Relaxed structures: P-3m1 Ni2In3(0001) on Cmcm Pd3Te2(010)

7 cells of Ni2In3(0001) on 4 of Pd3Te2(010), with [1-100] along [100]; the film is strained by +4.0% and +2.2% in the plane and −1.2% along its normal. The learned potential PET-MAD placed the film on the substrate, for up to three pairs of terminations. DFT then relaxed up to 6 Å on each side of the interface, with the rest of the substrate held and the rest of the film rigid, and the same atoms of each slab alone.

The interface (63 In, 42 Ni, 48 Pd and 32 Te atoms), relaxed in r2SCAN+rVV10:
185
Lattice="-7.7499 0 0 -3.8749 -15.9387 0 0 0 40.32" pbc="T T F"
Pd -9.68 -13.945 6.884
Pd -5.805 -13.945 6.884
Pd -5.805 -5.976 6.884
Pd -1.931 -5.976 6.884
Te -7.745 -15.913 7.066
Te -3.87 -15.913 7.066
Te -7.742 -11.978 7.074
Te -3.867 -11.978 7.074
Te -7.745 -7.944 7.066
Te -3.869 -7.944 7.066
Te -7.742 -4.009 7.074
Te -3.867 -4.009 7.074
Pd -9.68 -9.961 7.608
Pd -5.806 -9.961 7.608
Pd -5.805 -1.992 7.608
Pd -1.931 -1.992 7.608
Pd -9.69 -15.442 9.164
Pd -5.815 -15.442 9.164
Pd -9.69 -12.448 9.169
Pd -5.815 -12.448 9.169
Pd -5.815 -7.473 9.164
Pd -1.94 -7.473 9.164
Pd -5.815 -4.479 9.169
Pd -1.94 -4.479 9.169
Te -9.686 -9.961 10.226
Te -5.811 -9.961 10.226
Te -5.811 -1.992 10.226
Te -1.936 -1.992 10.226
Te -7.752 -13.948 10.378
Te -3.877 -13.948 10.378
Te -7.752 -5.979 10.378
Te -3.877 -5.979 10.378
Pd -7.75 -11.414 11.412
Pd -3.875 -11.414 11.412
Pd -7.75 -8.509 11.412
Pd -3.875 -8.509 11.412
Pd -7.75 -3.445 11.412
Pd -3.875 -3.445 11.412
Pd -7.75 -0.54 11.412
Pd -3.875 -0.54 11.412
Pd -7.745 -13.954 13.045
Pd -3.827 -13.952 13.045
Pd -3.829 -6.002 13.037
Pd -7.755 -6.006 13.061
Te -9.654 -11.959 13.4
Te -9.681 -7.991 13.427
Te -1.916 -3.998 13.449
Te -5.802 -0.011 13.413
Te -5.776 -15.895 13.495
Te -5.79 -4.054 13.488
Te -5.798 -12.043 13.634
Te -5.811 -7.904 13.626
Pd -7.683 -9.968 13.812
Pd -7.691 -2.008 13.801
Pd -3.83 -1.979 13.799
Pd -3.927 -9.964 13.861
Pd -3.782 -12.475 15.478
Pd -3.869 -7.466 15.528
Pd -3.967 -4.571 15.529
Pd -7.507 -15.379 15.567
Pd -7.743 -12.564 15.57
Pd -7.702 -7.395 15.648
Pd -7.615 -4.556 15.56
Pd -4.171 -15.284 15.668
Te -7.942 -9.999 16.413
Te -7.886 -1.984 16.395
Te -4.007 -1.988 16.4
Te -3.951 -10.01 16.517
Te -9.704 -14.124 16.6
Te -1.975 -5.908 16.646
Te -5.813 -5.742 17.374
Te -5.872 -14.087 17.553
Pd -9.879 -11.641 17.738
Pd -2.197 -8.423 17.746
Pd -2.092 -3.136 17.875
Pd -5.973 -0.869 17.887
Pd -5.985 -10.064 18.111
Pd -6.96 -3.55 18.475
Pd -3.12 -0.434 18.504
Pd -7.335 -7.573 18.633
In -8.752 -14.485 19.329
In -4.4 -12.045 19.26
In -4.486 -7.981 19.263
In -4.466 -2.995 19.338
In -0.605 -1.036 19.344
In -8.756 -5.39 19.357
In -8.478 -10.046 19.452
Ni -5.966 -5.533 20.208
Ni -5.916 -14.577 20.276
Ni -9.75 -12.308 20.484
Ni -1.997 -7.695 20.456
Ni -2.049 -3.2 20.544
Ni -5.902 -0.863 20.536
Ni -5.843 -10.031 20.616
In -7.149 -12.305 21.096
In -11.122 -14.557 21.198
In -3.397 -5.47 21.153
In -7.171 -3.221 21.228
In -3.302 -0.863 21.247
In -3.259 -10.009 21.321
In -7.171 -7.76 21.297
Ni -8.481 -14.513 21.904
Ni -4.598 -12.323 21.874
Ni -4.574 -7.713 21.885
Ni -8.499 -5.497 21.932
Ni -4.597 -3.194 21.924
Ni -0.724 -0.903 21.929
Ni -8.449 -10.06 21.988
In -5.906 -14.557 22.973
In -9.749 -12.319 23.039
In -2.02 -7.721 23.031
In -5.898 -5.465 22.959
In -2.022 -3.202 23.048
In -5.903 -0.911 23.045
In -5.901 -10.05 23.087
In -8.495 -14.573 24.529
In -4.62 -12.296 24.529
In -8.495 -10.019 24.529
In -4.62 -7.742 24.529
In -8.495 -5.465 24.529
In -4.62 -3.188 24.529
In -0.745 -0.911 24.529
Ni -5.909 -14.574 25.654
Ni -9.784 -12.297 25.654
Ni -5.909 -10.02 25.654
Ni -2.034 -7.743 25.654
Ni -5.909 -5.466 25.654
Ni -2.034 -3.189 25.654
Ni -5.909 -0.912 25.654
In -11.07 -14.574 26.375
In -7.195 -12.297 26.375
In -3.32 -10.02 26.375
In -7.195 -7.743 26.375
In -3.32 -5.466 26.375
In -7.195 -3.189 26.375
In -3.32 -0.912 26.375
Ni -8.479 -14.573 27.1
Ni -4.604 -12.296 27.1
Ni -8.479 -10.019 27.1
Ni -4.604 -7.742 27.1
Ni -8.479 -5.465 27.1
Ni -4.604 -3.188 27.1
Ni -0.729 -0.911 27.1
In -5.896 -14.574 28.225
In -9.771 -12.297 28.225
In -5.896 -10.02 28.225
In -2.022 -7.743 28.225
In -5.896 -5.466 28.225
In -2.022 -3.189 28.225
In -5.896 -0.912 28.225
In -8.502 -14.573 29.739
In -4.627 -12.296 29.739
In -8.502 -10.019 29.739
In -4.627 -7.742 29.739
In -8.502 -5.465 29.739
In -4.627 -3.189 29.739
In -0.752 -0.912 29.739
Ni -5.917 -14.576 30.785
Ni -9.792 -12.299 30.785
Ni -5.917 -10.022 30.785
Ni -2.042 -7.745 30.785
Ni -5.917 -5.468 30.785
Ni -2.042 -3.192 30.785
Ni -5.917 -0.915 30.785
In -11.073 -14.575 31.633
In -7.198 -12.297 31.633
In -3.324 -10.021 31.633
In -7.198 -7.744 31.633
In -3.324 -5.467 31.633
In -7.198 -3.19 31.633
In -3.324 -0.913 31.633
Ni -8.473 -14.572 32.294
Ni -4.598 -12.296 32.294
Ni -8.473 -10.018 32.294
Ni -4.598 -7.742 32.294
Ni -8.473 -5.465 32.294
Ni -4.598 -3.188 32.294
Ni -0.723 -0.911 32.294
In -5.904 -14.571 33.377
In -9.779 -12.294 33.377
In -5.904 -10.017 33.377
In -2.029 -7.74 33.377
In -5.904 -5.463 33.377
In -2.029 -3.186 33.377
In -5.904 -0.909 33.377

The strained slab of P-3m1 Ni2In3(0001) alone (63 In and 42 Ni atoms), relaxed in r2SCAN+rVV10:
105
Lattice="-7.7499 0 0 -3.8749 -15.9387 0 0 0 28" pbc="T T F"
In -8.468 -14.597 6.998
In -4.593 -12.32 6.998
In -8.468 -10.043 6.998
In -4.593 -7.766 6.998
In -8.468 -5.489 6.998
In -4.593 -3.212 6.998
In -0.718 -0.935 6.998
Ni -5.9 -14.6 8.047
Ni -9.775 -12.323 8.047
Ni -5.9 -10.046 8.047
Ni -2.025 -7.769 8.047
Ni -5.9 -5.492 8.047
Ni -2.025 -3.215 8.047
Ni -5.9 -0.938 8.047
In -11.059 -14.596 8.729
In -7.184 -12.32 8.729
In -3.309 -10.043 8.729
In -7.184 -7.766 8.729
In -3.309 -5.489 8.729
In -7.184 -3.212 8.729
In -3.309 -0.935 8.729
Ni -8.474 -14.593 9.591
Ni -4.599 -12.316 9.591
Ni -8.474 -10.039 9.591
Ni -4.599 -7.763 9.591
Ni -8.474 -5.486 9.591
Ni -4.599 -3.209 9.591
Ni -0.724 -0.932 9.591
In -5.894 -14.597 10.618
In -9.769 -12.32 10.618
In -5.894 -10.043 10.618
In -2.019 -7.766 10.618
In -5.894 -5.489 10.618
In -2.019 -3.212 10.618
In -5.894 -0.935 10.618
In -8.497 -14.593 12.152
In -4.622 -12.316 12.152
In -8.497 -10.039 12.152
In -4.622 -7.762 12.152
In -8.497 -5.485 12.152
In -4.622 -3.208 12.152
In -0.747 -0.931 12.152
Ni -5.911 -14.594 13.277
Ni -9.786 -12.317 13.277
Ni -5.911 -10.04 13.277
Ni -2.036 -7.763 13.277
Ni -5.911 -5.486 13.277
Ni -2.036 -3.209 13.277
Ni -5.911 -0.932 13.277
In -11.072 -14.594 13.998
In -7.197 -12.317 13.998
In -3.322 -10.04 13.998
In -7.197 -7.763 13.998
In -3.322 -5.486 13.998
In -7.197 -3.209 13.998
In -3.322 -0.932 13.998
Ni -8.481 -14.593 14.723
Ni -4.606 -12.316 14.723
Ni -8.481 -10.039 14.723
Ni -4.606 -7.762 14.723
Ni -8.481 -5.485 14.723
Ni -4.606 -3.208 14.723
Ni -0.731 -0.931 14.723
In -5.899 -14.594 15.848
In -9.774 -12.317 15.848
In -5.899 -10.04 15.848
In -2.024 -7.763 15.848
In -5.899 -5.486 15.848
In -2.024 -3.209 15.848
In -5.899 -0.932 15.848
In -8.504 -14.593 17.362
In -4.629 -12.316 17.362
In -8.504 -10.039 17.362
In -4.629 -7.762 17.362
In -8.504 -5.485 17.362
In -4.629 -3.208 17.362
In -0.754 -0.931 17.362
Ni -5.919 -14.596 18.408
Ni -9.794 -12.319 18.408
Ni -5.919 -10.042 18.408
Ni -2.044 -7.765 18.408
Ni -5.919 -5.488 18.408
Ni -2.044 -3.211 18.408
Ni -5.919 -0.934 18.408
In -11.076 -14.594 19.256
In -7.201 -12.317 19.256
In -3.326 -10.04 19.256
In -7.201 -7.763 19.256
In -3.326 -5.486 19.256
In -7.201 -3.209 19.256
In -3.326 -0.933 19.256
Ni -8.475 -14.592 19.917
Ni -4.6 -12.315 19.917
Ni -8.475 -10.038 19.917
Ni -4.6 -7.761 19.917
Ni -8.475 -5.484 19.917
Ni -4.6 -3.207 19.917
Ni -0.725 -0.931 19.917
In -5.907 -14.591 21
In -9.781 -12.314 21
In -5.907 -10.037 21
In -2.032 -7.76 21
In -5.907 -5.483 21
In -2.032 -3.206 21
In -5.907 -0.929 21

The interface (63 In, 42 Ni, 48 Pd and 32 Te atoms), relaxed in r2SCAN+rVV10:
185
Lattice="-7.7499 0 0 -3.8749 -15.9387 0 0 0 40.96" pbc="T T F"
Te -9.697 -9.961 6.544
Te -5.822 -9.961 6.544
Te -5.822 -1.991 6.544
Te -1.947 -1.991 6.544
Pd -7.761 -11.339 7.894
Pd -3.887 -11.339 7.894
Pd -7.76 -8.577 7.893
Pd -3.885 -8.577 7.893
Pd -7.761 -3.37 7.894
Pd -3.887 -3.37 7.894
Pd -7.76 -0.608 7.893
Pd -3.885 -0.608 7.893
Pd -7.764 -13.949 9.405
Pd -3.889 -13.949 9.405
Pd -7.764 -5.979 9.405
Pd -3.889 -5.979 9.405
Te -9.7 -15.853 9.646
Te -5.825 -15.853 9.646
Te -9.7 -12.045 9.643
Te -5.825 -12.045 9.643
Te -5.825 -7.884 9.646
Te -1.951 -7.884 9.646
Te -5.825 -4.075 9.643
Te -1.95 -4.075 9.643
Pd -7.762 -9.961 10.299
Pd -3.887 -9.961 10.299
Pd -7.762 -1.991 10.299
Pd -3.887 -1.991 10.299
Pd -7.749 -15.403 11.891
Pd -3.874 -15.403 11.891
Pd -7.75 -12.489 11.89
Pd -3.875 -12.489 11.89
Pd -7.749 -7.434 11.891
Pd -3.874 -7.434 11.891
Pd -7.75 -4.52 11.89
Pd -3.875 -4.52 11.89
Te -7.75 -9.962 12.871
Te -3.875 -9.962 12.871
Te -7.75 -1.992 12.871
Te -3.875 -1.992 12.871
Te -9.687 -13.946 13.094
Te -5.812 -13.946 13.094
Te -5.812 -5.977 13.094
Te -1.937 -5.977 13.094
Pd -9.652 -11.419 14.134
Pd -5.769 -8.506 14.134
Pd -5.827 -3.455 14.067
Pd -1.978 -3.449 14.084
Pd -5.826 -0.534 14.066
Pd -1.984 -0.539 14.084
Pd -5.773 -11.354 14.177
Pd -9.648 -8.574 14.183
Pd -9.721 -13.89 15.681
Pd -5.839 -6.035 15.682
Pd -5.833 -13.956 15.769
Pd -1.964 -5.977 15.774
Te -7.89 -15.928 16.037
Te -4.009 -3.993 16.038
Te -3.877 -11.916 16.058
Te -7.749 -8.011 16.06
Te -7.698 -11.96 16.315
Te -3.819 -7.97 16.314
Te -7.868 -3.983 16.332
Te -0.097 -0.005 16.294
Pd -5.894 -1.998 16.509
Pd -1.945 -1.987 16.562
Pd -9.702 -10.034 16.733
Pd -5.82 -9.898 16.721
Pd -9.747 -15.322 18.06
Pd -5.868 -4.602 18.059
Pd -5.565 -12.33 18.167
Pd -9.42 -7.625 18.186
Pd -4.903 -15.142 18.805
Pd -8.274 -11.699 18.914
Pd -4.383 -8.275 18.911
Pd -8.76 -4.83 18.852
In -0.999 -2.01 19.151
Te -10.918 -13.05 19.266
Te -7.002 -6.896 19.267
Te -3.642 -3.865 19.377
Te -3.656 -0.151 19.376
In -10.143 -9.956 19.604
In -6.279 -10.007 19.58
In -6.663 -13.393 20.372
In -2.796 -6.563 20.375
In -10.553 -15.917 20.503
In -6.663 -4.019 20.511
Ni -4.087 -13.564 21.542
Ni -7.759 -11.068 21.521
Ni -3.879 -8.875 21.528
Ni -7.964 -6.378 21.527
Ni -7.869 -2.002 21.613
Ni -8.042 -15.553 21.709
Ni -4.17 -4.389 21.709
In -5.394 -15.752 22.228
In -9.233 -13.261 22.2
In -5.134 -11.155 22.202
In -9.007 -8.782 22.21
In -5.361 -6.678 22.207
In -1.52 -4.191 22.221
In -5.205 -2 22.346
Ni -10.362 -10.975 22.914
Ni -6.49 -8.962 22.919
Ni -10.443 -15.631 23.018
Ni -6.536 -13.399 22.952
Ni -2.664 -6.538 22.954
Ni -6.571 -4.302 23.024
Ni -2.669 -2.001 23.011
In -3.983 -13.407 24.094
In -7.819 -11.124 24.073
In -3.942 -8.823 24.076
In -7.86 -6.535 24.089
In -7.848 -2.004 24.131
In -7.861 -15.633 24.168
In -3.983 -4.308 24.167
In -10.454 -15.665 25.598
In -6.579 -13.388 25.598
In -2.704 -11.111 25.598
In -6.579 -8.834 25.598
In -2.704 -6.557 25.598
In -6.579 -4.28 25.598
In -2.704 -2.003 25.598
Ni -7.868 -15.666 26.723
Ni -3.993 -13.389 26.723
Ni -7.868 -11.112 26.723
Ni -3.993 -8.835 26.723
Ni -7.868 -6.558 26.723
Ni -3.993 -4.281 26.723
Ni -7.868 -2.004 26.723
In -5.279 -15.666 27.445
In -9.154 -13.389 27.445
In -5.279 -11.112 27.445
In -9.154 -8.835 27.445
In -5.279 -6.558 27.445
In -1.404 -4.281 27.445
In -5.279 -2.004 27.445
Ni -10.438 -15.665 28.169
Ni -6.563 -13.388 28.169
Ni -10.438 -11.111 28.169
Ni -6.563 -8.834 28.169
Ni -2.688 -6.557 28.169
Ni -6.563 -4.28 28.169
Ni -2.688 -2.003 28.169
In -7.856 -15.666 29.294
In -3.981 -13.389 29.294
In -7.856 -11.112 29.294
In -3.981 -8.835 29.294
In -7.856 -6.558 29.294
In -3.981 -4.281 29.294
In -7.856 -2.004 29.294
In -10.461 -15.665 30.808
In -6.586 -13.388 30.808
In -2.711 -11.111 30.808
In -6.586 -8.834 30.808
In -2.711 -6.557 30.808
In -6.586 -4.281 30.808
In -2.711 -2.003 30.808
Ni -7.876 -15.668 31.854
Ni -4.001 -13.391 31.854
Ni -7.876 -11.114 31.854
Ni -4.001 -8.837 31.854
Ni -7.876 -6.56 31.854
Ni -4.001 -4.283 31.854
Ni -7.876 -2.006 31.854
In -5.283 -15.666 32.702
In -9.158 -13.39 32.702
In -5.283 -11.113 32.702
In -9.158 -8.836 32.702
In -5.283 -6.559 32.702
In -1.408 -4.282 32.702
In -5.283 -2.005 32.702
Ni -10.432 -15.664 33.363
Ni -6.557 -13.388 33.363
Ni -10.432 -11.111 33.363
Ni -6.557 -8.834 33.363
Ni -2.682 -6.557 33.363
Ni -6.557 -4.28 33.363
Ni -2.682 -2.003 33.363
In -7.864 -15.663 34.446
In -3.989 -13.386 34.446
In -7.864 -11.109 34.446
In -3.989 -8.832 34.446
In -7.864 -6.555 34.446
In -3.988 -4.278 34.446
In -7.864 -2.001 34.446

The interface (63 In, 42 Ni, 48 Pd and 32 Te atoms), relaxed in r2SCAN+rVV10:
185
Lattice="-7.7499 0 0 -3.8749 -15.9387 0 0 0 40.32" pbc="T T F"
Pd -9.681 -15.386 6.837
Pd -5.806 -15.386 6.837
Pd -9.68 -12.506 6.842
Pd -5.805 -12.506 6.842
Pd -5.806 -7.416 6.837
Pd -1.931 -7.416 6.837
Pd -5.805 -4.536 6.842
Pd -1.931 -4.536 6.842
Te -9.69 -9.96 7.347
Te -5.815 -9.96 7.347
Te -5.815 -1.991 7.347
Te -1.94 -1.991 7.347
Te -7.742 -13.946 7.694
Te -3.867 -13.946 7.694
Te -7.742 -5.976 7.694
Te -3.867 -5.976 7.694
Pd -7.753 -8.549 8.749
Pd -3.878 -8.549 8.749
Pd -7.753 -0.58 8.749
Pd -3.878 -0.58 8.749
Pd -7.748 -11.374 8.752
Pd -3.873 -11.374 8.752
Pd -7.748 -3.404 8.752
Pd -3.873 -3.404 8.752
Pd -7.742 -13.945 10.348
Pd -3.867 -13.945 10.348
Pd -7.742 -5.976 10.348
Pd -3.867 -5.976 10.348
Te -9.679 -11.937 10.762
Te -5.804 -11.937 10.762
Te -9.68 -7.987 10.76
Te -5.806 -7.987 10.76
Te -5.804 -3.967 10.762
Te -1.929 -3.967 10.762
Te -5.806 -0.018 10.76
Te -1.931 -0.018 10.76
Pd -7.743 -9.961 11.222
Pd -3.868 -9.961 11.222
Pd -7.743 -1.991 11.222
Pd -3.868 -1.991 11.222
Pd -7.658 -15.391 12.838
Pd -3.908 -15.385 12.787
Pd -7.752 -12.536 12.807
Pd -3.835 -12.471 12.818
Pd -7.688 -7.453 12.823
Pd -3.964 -7.377 12.803
Pd -7.81 -4.566 12.774
Pd -3.764 -4.534 12.848
Te -7.815 -10.023 13.859
Te -3.936 -9.887 13.859
Te -7.564 -2.029 13.877
Te -3.704 -1.997 13.889
Te -9.679 -14.026 13.966
Te -5.817 -5.847 14.013
Te -5.769 -13.865 14.064
Te -1.92 -6.126 14.053
Pd -9.824 -11.479 15.037
Pd -5.955 -8.444 15.042
Pd -1.747 -3.527 15.039
Pd -1.721 -0.591 15.058
Pd -5.806 -11.282 15.184
Pd -9.686 -8.66 15.246
Pd -5.57 -0.527 15.198
Pd -5.568 -3.365 15.286
Pd -5.748 -13.718 16.811
Pd -1.934 -6.115 16.802
Te -11.428 -15.761 16.854
Te -8.332 -12.698 16.91
Te -4.438 -7.265 16.918
Te -7.573 -4.221 16.87
Te -3.531 -0.033 17.005
Te -3.928 -11.288 17.11
Te -7.779 -8.716 17.147
Te -3.571 -3.884 17.101
Pd -6.574 -11.059 18.062
Pd -2.696 -8.928 18.062
Pd -6.598 -2.024 18.089
Pd -10.685 -13.547 18.174
Pd -6.809 -6.432 18.173
Pd -3.768 -1.905 18.872
In -9.207 -11.058 19.411
In -5.307 -8.954 19.407
In -9.272 -6.662 19.432
In -5.497 -4.284 19.44
In -1.21 -2.028 19.391
In -9.405 -15.692 19.455
In -5.396 -13.351 19.456
Ni -2.853 -4.21 20.641
Ni -6.733 -15.759 20.654
Ni -10.55 -13.414 20.745
Ni -6.65 -11.151 20.693
Ni -2.769 -8.861 20.692
Ni -6.67 -6.618 20.741
Ni -6.655 -2.037 20.712
In -4.121 -15.675 21.343
In -7.965 -13.435 21.269
In -4.083 -6.559 21.259
In -7.988 -4.344 21.319
In -4.057 -11.144 21.369
In -7.927 -8.867 21.363
In -4.113 -2.027 21.533
Ni -5.393 -13.428 22.032
Ni -9.209 -11.166 22.033
Ni -5.329 -8.827 22.031
Ni -9.263 -6.582 22.017
Ni -1.502 -2.04 22.026
Ni -9.258 -15.668 22.07
Ni -5.379 -4.332 22.058
In -6.669 -15.666 23.194
In -10.519 -13.421 23.224
In -6.666 -11.154 23.196
In -2.792 -8.85 23.195
In -6.64 -6.582 23.22
In -2.793 -4.338 23.185
In -6.691 -2.037 23.208
In -9.264 -15.692 24.681
In -5.389 -13.415 24.681
In -9.264 -11.138 24.681
In -5.389 -8.861 24.681
In -9.264 -6.585 24.681
In -5.389 -4.308 24.681
In -1.514 -2.031 24.681
Ni -6.678 -15.693 25.806
Ni -10.553 -13.416 25.806
Ni -6.678 -11.139 25.806
Ni -2.804 -8.862 25.806
Ni -6.678 -6.585 25.806
Ni -2.804 -4.308 25.806
Ni -6.678 -2.031 25.806
In -4.09 -15.693 26.528
In -7.965 -13.416 26.528
In -4.09 -11.139 26.528
In -7.965 -8.863 26.528
In -4.09 -6.586 26.528
In -7.965 -4.309 26.528
In -4.09 -2.032 26.528
Ni -9.249 -15.692 27.252
Ni -5.374 -13.415 27.252
Ni -9.249 -11.138 27.252
Ni -5.374 -8.861 27.252
Ni -9.249 -6.584 27.252
Ni -5.374 -4.307 27.252
Ni -1.499 -2.03 27.252
In -6.666 -15.693 28.378
In -10.541 -13.416 28.378
In -6.666 -11.139 28.378
In -2.791 -8.862 28.378
In -6.666 -6.585 28.378
In -2.791 -4.308 28.378
In -6.666 -2.031 28.378
In -9.272 -15.693 29.892
In -5.397 -13.416 29.892
In -9.272 -11.139 29.892
In -5.397 -8.862 29.892
In -9.272 -6.585 29.892
In -5.397 -4.308 29.892
In -1.522 -2.031 29.892
Ni -6.686 -15.696 30.938
Ni -10.561 -13.419 30.938
Ni -6.686 -11.142 30.938
Ni -2.811 -8.865 30.938
Ni -6.686 -6.588 30.938
Ni -2.811 -4.311 30.938
Ni -6.686 -2.034 30.938
In -4.093 -15.694 31.786
In -7.968 -13.417 31.786
In -4.093 -11.14 31.786
In -7.968 -8.863 31.786
In -4.093 -6.586 31.786
In -7.968 -4.309 31.786
In -4.093 -2.032 31.786
Ni -9.242 -15.692 32.447
Ni -5.368 -13.415 32.447
Ni -9.242 -11.138 32.447
Ni -5.368 -8.861 32.447
Ni -9.242 -6.584 32.447
Ni -5.368 -4.307 32.447
Ni -1.493 -2.03 32.447
In -6.674 -15.69 33.529
In -10.549 -13.413 33.529
In -6.674 -11.136 33.529
In -2.799 -8.859 33.529
In -6.674 -6.582 33.529
In -2.799 -4.305 33.529
In -6.674 -2.029 33.529
